Relaxed structures: P-3m1 Ge2As2Te5(0001) on F-43m GaAs(111)A

4 cells of Ge2As2Te5(0001) on 4 of GaAs(111)A, with [2-1-10] along [10-1]; the film is strained by −2.8% and −2.8% in the plane and +3.0% along its normal. The learned potential PET-MAD placed the film on the substrate, for up to three pairs of terminations. DFT then relaxed up to 6 Å on each side of the interface, with the rest of the substrate held and the rest of the film rigid, and the same atoms of each slab alone.

The interface (44 As, 28 Ga, 16 Ge and 40 Te atoms), relaxed in r2SCAN+rVV10:
128
Lattice="7.9899 0 0 3.9949 6.9194 0 0 0 69.12" pbc="T T F"
Ga 7.988 0.003 6.781
As 3.997 2.302 7.646
As 7.989 2.205 8.071
As 5.909 5.815 8.06
As 10.079 5.814 8.067
Ga 3.997 0.145 8.728
Ga 2.13 3.381 8.723
Ga 5.86 3.387 8.728
Ga 4.004 6.919 9.289
As 5.996 3.461 11.257
As 9.984 3.462 11.253
As 7.991 6.913 11.255
As 3.994 6.918 11.592
Ga 1.998 1.153 12.145
Ga 5.992 1.153 12.145
Ga 3.995 4.613 12.145
Ga 7.99 4.613 12.145
As 1.998 1.153 14.591
As 5.992 1.153 14.591
As 3.995 4.613 14.591
As 7.99 4.613 14.591
Ga 3.995 2.307 15.407
Ga 7.99 2.307 15.407
Ga 5.992 5.766 15.407
Ga 9.987 5.766 15.407
As 3.995 2.307 17.853
As 7.99 2.307 17.853
As 5.992 5.766 17.853
As 9.987 5.766 17.853
Ga 0 0 18.669
Ga 3.995 0 18.669
Ga 1.998 3.46 18.669
Ga 5.992 3.46 18.669
As 0 0 21.115
As 3.995 0 21.115
As 1.998 3.46 21.115
As 5.992 3.46 21.115
Ga 1.998 1.153 21.931
Ga 5.992 1.153 21.931
Ga 3.995 4.613 21.931
Ga 7.99 4.613 21.931
As 1.978 1.135 24.368
As 5.994 1.141 24.367
As 3.991 4.61 24.367
As 7.991 4.608 24.395
Ga 3.983 2.292 25.141
Ga 7.98 2.292 25.228
Ga 5.979 5.754 25.23
Ga 9.996 5.764 25.236
As 3.961 2.274 27.619
As 7.962 2.009 27.693
As 5.735 5.866 27.699
As 10.259 5.911 27.707
Ga 6.095 3.502 27.919
Ga 9.821 3.537 27.905
Ga 7.985 6.719 27.904
Te 4.041 6.873 30.806
Te 2.034 3.41 30.879
Te 6.023 3.402 30.888
Te 8.03 6.865 30.884
As 2.057 1.096 32.448
As 6.137 1.091 32.464
As 4.092 4.641 32.45
As 8.087 4.58 32.462
Te 8.025 2.25 34.331
Te 6.024 5.715 34.327
Te 10.022 5.713 34.324
Te 4.028 2.253 34.382
Ge 2.058 3.417 36.095
Ge 6.053 3.417 36.095
Ge 4.056 6.876 36.095
Ge 8.051 6.876 36.095
Te 2.059 1.116 37.912
Te 6.054 1.116 37.912
Te 4.056 4.575 37.912
Te 8.051 4.575 37.912
Ge 4.058 2.264 39.73
Ge 8.053 2.264 39.73
Ge 6.056 5.724 39.73
Ge 10.05 5.724 39.73
Te 2.06 3.423 41.478
Te 6.055 3.423 41.478
Te 4.057 6.882 41.478
Te 8.052 6.882 41.478
As 2.064 1.112 43.388
As 6.059 1.112 43.388
As 4.061 4.572 43.388
As 8.056 4.572 43.388
Te 4.059 2.27 44.981
Te 8.054 2.27 44.981
Te 6.057 5.73 44.981
Te 10.052 5.73 44.981
Te 2.055 3.42 48.236
Te 6.051 3.42 48.236
Te 4.053 6.879 48.236
Te 8.048 6.879 48.236
As 2.057 1.11 49.83
As 6.052 1.11 49.83
As 4.054 4.57 49.83
As 8.049 4.57 49.83
Te 4.055 2.268 51.74
Te 8.05 2.268 51.74
Te 6.052 5.727 51.74
Te 10.047 5.727 51.74
Ge 2.058 3.417 53.488
Ge 6.053 3.417 53.488
Ge 4.056 6.876 53.488
Ge 8.051 6.876 53.488
Te 2.059 1.116 55.305
Te 6.054 1.116 55.305
Te 4.056 4.575 55.305
Te 8.051 4.575 55.305
Ge 4.058 2.264 57.124
Ge 8.053 2.264 57.124
Ge 6.056 5.724 57.124
Ge 10.05 5.724 57.124
Te 2.063 3.424 58.868
Te 6.058 3.424 58.868
Te 4.06 6.884 58.868
Te 8.055 6.884 58.868
As 2.065 1.113 60.738
As 6.06 1.113 60.738
As 4.062 4.572 60.738
As 8.057 4.572 60.738
Te 4.058 2.271 62.358
Te 8.053 2.271 62.358
Te 6.056 5.731 62.358
Te 10.051 5.731 62.358

The strained slab of P-3m1 Ge2As2Te5(0001) alone (16 As, 16 Ge and 40 Te atoms), relaxed in r2SCAN+rVV10:
72
Lattice="7.9899 0 0 3.9949 6.9194 0 0 0 44.8" pbc="T T F"
Te 1.986 3.358 6.656
Te 5.981 3.358 6.656
Te 3.984 6.818 6.656
Te 7.978 6.818 6.656
As 2.071 1.097 8.236
As 6.066 1.097 8.236
As 4.068 4.556 8.236
As 8.063 4.556 8.236
Te 3.984 2.206 10.136
Te 7.979 2.206 10.136
Te 5.981 5.666 10.136
Te 9.976 5.666 10.136
Ge 2.021 3.374 11.886
Ge 6.016 3.374 11.886
Ge 4.019 6.834 11.886
Ge 8.014 6.834 11.886
Te 2.021 1.073 13.704
Te 6.016 1.073 13.704
Te 4.019 4.533 13.704
Te 8.014 4.533 13.704
Ge 4.021 2.222 15.522
Ge 8.016 2.222 15.522
Ge 6.018 5.682 15.522
Ge 10.013 5.682 15.522
Te 2.023 3.38 17.27
Te 6.018 3.38 17.27
Te 4.02 6.84 17.27
Te 8.015 6.84 17.27
As 2.027 1.07 19.179
As 6.022 1.07 19.179
As 4.024 4.53 19.179
As 8.019 4.53 19.179
Te 4.022 2.228 20.773
Te 8.017 2.228 20.773
Te 6.019 5.688 20.773
Te 10.014 5.688 20.773
Te 2.018 3.377 24.028
Te 6.013 3.377 24.028
Te 4.016 6.837 24.028
Te 8.011 6.837 24.028
As 2.02 1.068 25.622
As 6.015 1.068 25.622
As 4.017 4.528 25.622
As 8.012 4.528 25.622
Te 4.017 2.225 27.532
Te 8.012 2.225 27.532
Te 6.015 5.685 27.532
Te 10.01 5.685 27.532
Ge 2.021 3.374 29.28
Ge 6.016 3.374 29.28
Ge 4.019 6.834 29.28
Ge 8.014 6.834 29.28
Te 2.021 1.073 31.097
Te 6.016 1.073 31.097
Te 4.019 4.533 31.097
Te 8.014 4.533 31.097
Ge 4.021 2.222 32.915
Ge 8.016 2.222 32.915
Ge 6.018 5.682 32.915
Ge 10.013 5.682 32.915
Te 2.026 3.382 34.66
Te 6.021 3.382 34.66
Te 4.023 6.841 34.66
Te 8.018 6.841 34.66
As 2.028 1.071 36.53
As 6.022 1.071 36.53
As 4.025 4.53 36.53
As 8.02 4.53 36.53
Te 4.021 2.229 38.15
Te 8.016 2.229 38.15
Te 6.019 5.688 38.15
Te 10.014 5.688 38.15

The interface (44 As, 28 Ga, 16 Ge and 40 Te atoms), relaxed in r2SCAN+rVV10:
128
Lattice="7.9899 0 0 3.9949 6.9194 0 0 0 69.12" pbc="T T F"
As 5.997 5.704 6.548
As 4.051 2.331 6.551
As 7.944 2.33 6.553
Ga 0.418 0.232 7.65
Ga 3.59 0.231 7.647
Ga 2.004 2.982 7.647
Ga 5.997 3.459 7.628
As 5.994 3.458 10.082
As 9.989 3.481 10.057
As 8.008 6.909 10.06
As 11.969 6.908 10.06
Ga 1.998 1.155 10.884
Ga 5.993 1.17 10.88
Ga 4.011 4.605 10.881
Ga 7.975 4.605 10.88
As 1.998 1.153 13.338
As 5.992 1.153 13.338
As 3.995 4.613 13.338
As 7.99 4.613 13.338
Ga 3.995 2.307 14.153
Ga 7.99 2.307 14.153
Ga 5.992 5.766 14.153
Ga 9.987 5.766 14.153
As 3.995 2.307 16.6
As 7.99 2.307 16.6
As 5.992 5.766 16.6
As 9.987 5.766 16.6
Ga 0 0 17.415
Ga 3.995 0 17.415
Ga 1.998 3.46 17.415
Ga 5.992 3.46 17.415
As 0 0 19.862
As 3.995 0 19.862
As 1.998 3.46 19.862
As 5.992 3.46 19.862
Ga 1.998 1.153 20.677
Ga 5.992 1.153 20.677
Ga 3.995 4.613 20.677
Ga 7.99 4.613 20.677
As 1.998 1.153 23.124
As 5.992 1.153 23.124
As 3.995 4.613 23.124
As 7.99 4.613 23.124
Ga 6.004 5.773 23.763
Ga 4.003 2.302 23.97
Ga 9.987 5.774 23.969
Ga 7.967 2.293 24.057
As 6.035 5.789 26.103
As 4.023 2.287 26.465
As 9.986 5.787 26.463
As 7.826 2.208 26.673
Ga 9.904 3.402 26.821
Ga 7.884 6.852 27.242
Ga 5.865 3.706 27.363
Ga 4.142 6.677 27.362
As 4.978 5.177 29.258
Te 7.172 6.498 29.75
Te 8.582 2.62 31.134
Te 4.692 2.629 31.198
Te 10.636 6.22 31.208
As 0.785 0.323 32.552
As 6.702 3.863 32.584
As 2.698 3.856 32.731
As 4.78 0.441 32.835
Te 6.604 1.54 34.525
Te 4.584 5.001 34.608
Te 2.552 1.553 34.672
Te 8.588 4.952 34.665
Ge 4.616 2.695 36.331
Ge 8.611 2.695 36.331
Ge 6.613 6.155 36.331
Ge 10.608 6.155 36.331
Te 0.621 0.394 38.148
Te 4.616 0.394 38.148
Te 2.618 3.854 38.148
Te 6.613 3.854 38.148
Ge 2.62 1.543 39.967
Ge 6.615 1.543 39.967
Ge 4.618 5.003 39.967
Ge 8.613 5.003 39.967
Te 4.617 2.701 41.715
Te 8.612 2.701 41.715
Te 6.615 6.161 41.715
Te 10.61 6.161 41.715
As 0.626 0.391 43.624
As 4.621 0.391 43.624
As 2.624 3.851 43.624
As 6.619 3.851 43.624
Te 2.622 1.549 45.218
Te 6.617 1.549 45.218
Te 4.619 5.008 45.218
Te 8.614 5.008 45.218
Te 4.613 2.698 48.473
Te 8.608 2.698 48.473
Te 6.61 6.158 48.473
Te 10.605 6.158 48.473
As 0.619 0.389 50.066
As 4.614 0.389 50.066
As 2.617 3.849 50.066
As 6.612 3.849 50.066
Te 2.617 1.546 51.977
Te 6.612 1.546 51.977
Te 4.614 5.006 51.977
Te 8.609 5.006 51.977
Ge 4.616 2.695 53.724
Ge 8.611 2.695 53.724
Ge 6.613 6.155 53.724
Ge 10.608 6.155 53.724
Te 0.621 0.394 55.542
Te 4.616 0.394 55.542
Te 2.618 3.854 55.542
Te 6.613 3.854 55.542
Ge 2.62 1.543 57.36
Ge 6.615 1.543 57.36
Ge 4.618 5.003 57.36
Ge 8.613 5.003 57.36
Te 4.62 2.703 59.104
Te 8.615 2.703 59.104
Te 6.617 6.162 59.104
Te 10.613 6.162 59.104
As 0.627 0.391 60.974
As 4.622 0.391 60.974
As 2.624 3.851 60.974
As 6.62 3.851 60.974
Te 2.621 1.549 62.595
Te 6.616 1.549 62.595
Te 4.618 5.009 62.595
Te 8.613 5.009 62.595
